Relaxed crystal structures

WO3 (P21/c), relaxed in r2SCAN+D4:
{"group": "P2_1/c", "cell": {"a": 5.265, "b": 5.138, "c": 7.684, "beta": 91.86}, "sites": [["W", "4e", 0.2547, 0.2368, 0.2871], ["O", "4e", 0.2521, 0.3275, 0.5067], ["O", "4e", 0.0359, 0.963, 0.2884], ["O", "4e", 0.4554, 0.5415, 0.2116]]}

WO3 (R3c), relaxed in r2SCAN+D4:
{"group": "R3c", "cell": {"a": 5.239, "c": 13.29}, "sites": [["W", "6a", 0, 0, 0.017], ["O", "18b", 0.431, 0.0025, 0.2493]]}

WO3 (P63), relaxed in r2SCAN+D4:
{"group": "P6_3", "cell": {"a": 4.905, "c": 4.567}, "sites": [["W", "2b", "1/3", "2/3", 0.302], ["O", "6c", 0.373, -0.0015, 0.0017]]}

WO3 (P212121), relaxed in r2SCAN+D4:
{"group": "P2_12_12_1", "cell": {"a": 5.267, "b": 5.144, "c": 7.684}, "sites": [["W", "4a", 0.2529, 0.9864, 0.2868], ["O", "4a", 0.2395, 0.0763, 0.5066], ["O", "4a", 0.0333, 0.7137, 0.288], ["O", "4a", 0.458, 0.2911, 0.2121]]}

WO3 (I23), relaxed in r2SCAN+D4:
{"group": "I23", "cell": {"a": 7.492}, "sites": [["W", "8c", 0.272, 0.272, 0.272], ["O", "24f", 0.0044, 0.2807, 0.2119]]}

WO3 (R3), relaxed in r2SCAN+D4:
{"group": "R3", "cell": {"a": 10.597, "c": 6.527}, "sites": [["W", "3a", 0, 0, 0.536], ["W", "9b", 0.3335, 0.162, 0.2015], ["O", "9b", 0.164, 0.049, 0.3308], ["O", "9b", 0.8335, 0.95, 0.6698], ["O", "9b", 0.0213, 0.7626, 0.0429], ["O", "9b", 0.9758, 0.2359, 0.9567]]}

WO3 (P212121), relaxed in r2SCAN+D4:
{"group": "P2_12_12_1", "cell": {"a": 4.933, "b": 8.413, "c": 4.521}, "sites": [["W", "4a", 0.297, 0.3301, 0.2582], ["O", "4a", 0.5771, 0.3165, -0.0057], ["O", "4a", 0.4453, 0.1859, 0.506], ["O", "4a", 0.3784, 0.5022, 0.4754]]}

WO3 (Pna21), relaxed in r2SCAN+D4:
{"group": "Pna2_1", "cell": {"a": 5.452, "b": 5.307, "c": 7.286}, "sites": [["W", "4a", -0.0632, 0.9949, 0.275], ["O", "4a", 0.991, 0.0715, 0.5236], ["O", "4a", 0.7597, 0.7197, 0.311], ["O", "4a", 0.2006, 0.2837, 0.2356]]}

WO3 (R3c), relaxed in r2SCAN:
{"group": "R3c", "cell": {"a": 5.3, "c": 13.306}, "sites": [["W", "6a", 0, 0, 0.017], ["O", "18b", 0.4453, 0.0022, 0.249]]}

WO3 (P4/ncc), relaxed in r2SCAN+D4:
{"group": "P4/ncc", "origin": 2, "cell": {"a": 5.202, "c": 7.919}, "sites": [["W", "4c", 0.25, 0.25, 0.2859], ["O", "4c", 0.25, 0.25, 0.5056], ["O", "8f", 0.0482, -0.0482, 0.25]]}

WO3 (P31c), relaxed in r2SCAN+D4:
{"group": "P31c", "cell": {"a": 4.991, "c": 9.045}, "sites": [["W", "2a", 0, 0, 0.0256], ["W", "2b", "1/3", "2/3", 0.2757], ["O", "6c", 0.2826, 0.3384, 0.1233], ["O", "6c", 0.7188, 0.6655, 0.8774]]}

WO3 (R3c), relaxed in optB86b-vdW:
{"group": "R3c", "cell": {"a": 5.231, "c": 13.343}, "sites": [["W", "6a", 0, 0, 0.016], ["O", "18b", 0.4225, 0.0028, 0.2498]]}
